Relaxed structures from a DFT study of the reaction Mo(C6H6)2* → Mo(cyclo[CCHCHCHCHCH])(C6H6)* + H* on Mo(110) precovered with 9.1 NH per nm²

They can include metastable forms and reference structures, such as a clean host or a free molecule. Learned potentials proposed many of the starting structures, and made any amorphous part.

A slab (H16Mo100N16), relaxed in rev-vdW-DF2 with the first 50 atoms held:
132
Lattice="13.6343 0 0 -4.5448 12.8545 0 0 0 27.5" pbc="T T F"
Mo 0 0 6
Mo 2.727 0 6
Mo 5.454 0 6
Mo 8.181 0 6
Mo 10.907 0 6
Mo -0.909 2.571 6
Mo 1.818 2.571 6
Mo 4.545 2.571 6
Mo 7.272 2.571 6
Mo 9.998 2.571 6
Mo -1.818 5.142 6
Mo 0.909 5.142 6
Mo 3.636 5.142 6
Mo 6.363 5.142 6
Mo 9.089 5.142 6
Mo -2.727 7.713 6
Mo 0 7.713 6
Mo 2.727 7.713 6
Mo 5.454 7.713 6
Mo 8.181 7.713 6
Mo -3.636 10.284 6
Mo -0.909 10.284 6
Mo 1.818 10.284 6
Mo 4.545 10.284 6
Mo 7.272 10.284 6
Mo 0.909 1.286 8.226
Mo 3.636 1.286 8.226
Mo 6.363 1.286 8.226
Mo 9.089 1.286 8.226
Mo 11.816 1.286 8.226
Mo 0 3.856 8.226
Mo 2.727 3.856 8.226
Mo 5.454 3.856 8.226
Mo 8.181 3.856 8.226
Mo 10.907 3.856 8.226
Mo -0.909 6.427 8.226
Mo 1.818 6.427 8.226
Mo 4.545 6.427 8.226
Mo 7.272 6.427 8.226
Mo 9.999 6.427 8.226
Mo -1.818 8.998 8.226
Mo 0.909 8.998 8.226
Mo 3.636 8.998 8.226
Mo 6.363 8.998 8.226
Mo 9.089 8.998 8.226
Mo -2.727 11.569 8.226
Mo 0 11.569 8.226
Mo 2.727 11.569 8.226
Mo 5.454 11.569 8.226
Mo 8.181 11.569 8.226
Mo 0.043 7.722 10.437
Mo 2.772 7.722 10.43
Mo 1.775 10.27 10.413
Mo 4.485 10.285 10.434
Mo 9.985 10.267 10.443
Mo -1.873 12.839 10.433
Mo 9.018 12.825 10.444
Mo 1.835 2.544 10.471
Mo 7.281 2.549 10.476
Mo -0.907 2.562 10.451
Mo 4.559 2.568 10.453
Mo 10.016 2.565 10.46
Mo -1.735 5.158 10.459
Mo 1.002 5.162 10.46
Mo 3.733 5.166 10.466
Mo 6.457 5.154 10.458
Mo 9.171 5.154 10.457
Mo -2.692 7.731 10.468
Mo 5.503 7.724 10.451
Mo 8.22 7.711 10.454
Mo -0.934 10.298 10.459
Mo 7.242 10.272 10.483
Mo 0.827 12.835 10.457
Mo 3.555 12.823 10.459
Mo 6.267 12.841 10.463
Mo 3.6 8.997 12.538
Mo 0.559 1.26 12.641
Mo -1.759 8.866 12.642
Mo 0.885 8.976 12.56
Mo 6.232 9.026 12.603
Mo 3.302 1.166 12.71
Mo 11.47 1.2 12.712
Mo 5.998 1.292 12.67
Mo 8.704 1.261 12.702
Mo 3.164 3.846 12.689
Mo 11.334 3.848 12.688
Mo 0.444 3.864 12.692
Mo 5.895 3.919 12.697
Mo 8.616 3.908 12.708
Mo -0.785 6.35 12.727
Mo 1.9 6.401 12.733
Mo 4.596 6.415 12.721
Mo -2.819 11.485 12.707
Mo -0.048 11.514 12.651
Mo 2.615 11.591 12.67
Mo 5.358 11.574 12.747
Mo 8.119 11.594 12.653
Mo 10.136 6.391 12.77
Mo 7.376 6.473 12.776
Mo 9.057 8.997 12.766
N -0.859 2.537 13.732
N 1.858 2.525 13.736
N 4.582 2.555 13.737
N 7.293 2.579 13.747
N 10.032 2.545 13.766
N 0.553 5.473 13.999
N 3.248 5.487 13.989
N 5.958 5.55 13.989
N 8.72 5.517 14.027
N 11.483 5.454 14.005
N 10.466 8.093 13.962
N 7.524 8.208 13.962
N 9.408 10.694 13.995
N -1.42 12.354 13.999
N 6.799 12.406 14.013
N 3.933 12.458 14.002
H -0.838 2.538 14.763
H 1.815 2.524 14.766
H 4.595 2.563 14.768
H 7.255 2.574 14.778
H 10.03 2.558 14.796
H 0.588 5.433 15.024
H 3.292 5.477 15.014
H 5.968 5.519 15.015
H 11.563 5.46 15.029
H 10.555 8.081 14.985
H 7.5 8.217 14.988
H 9.414 10.648 15.021
H -1.42 12.312 15.025
H 3.887 12.44 15.027
H 6.774 12.376 15.039
H 8.766 5.541 15.053
